Relaxed crystal structures

PrCrO4 (I41/amd), relaxed in r2SCAN+U:
{"group": "I4_1/amd", "origin": 2, "cell": {"a": 7.38, "c": 6.451}, "sites": [["Pr", "4a", 0, 0.75, 0.125], ["Cr", "4b", 0, 0.25, 0.375], ["O", "16h", 0, 0.074, 0.2056]]}

PrCrO4 (I41/amd), relaxed in HSE06:
{"group": "I4_1/amd", "origin": 2, "cell": {"a": 7.38, "c": 6.419}, "sites": [["Pr", "4a", 0, 0.75, 0.125], ["Cr", "4b", 0, 0.25, 0.375], ["O", "16h", 0, 0.0752, 0.2063]]}

NdCrTeO6 (P-31c), relaxed in r2SCAN+U:
{"group": "P-31c", "cell": {"a": 5.159, "c": 10.19}, "sites": [["Nd", "2b", 0, 0, 0], ["Cr", "2c", "1/3", "2/3", 0.25], ["Te", "2d", "2/3", "1/3", 0.25], ["O", "12i", 0.009, 0.373, 0.6443]]}
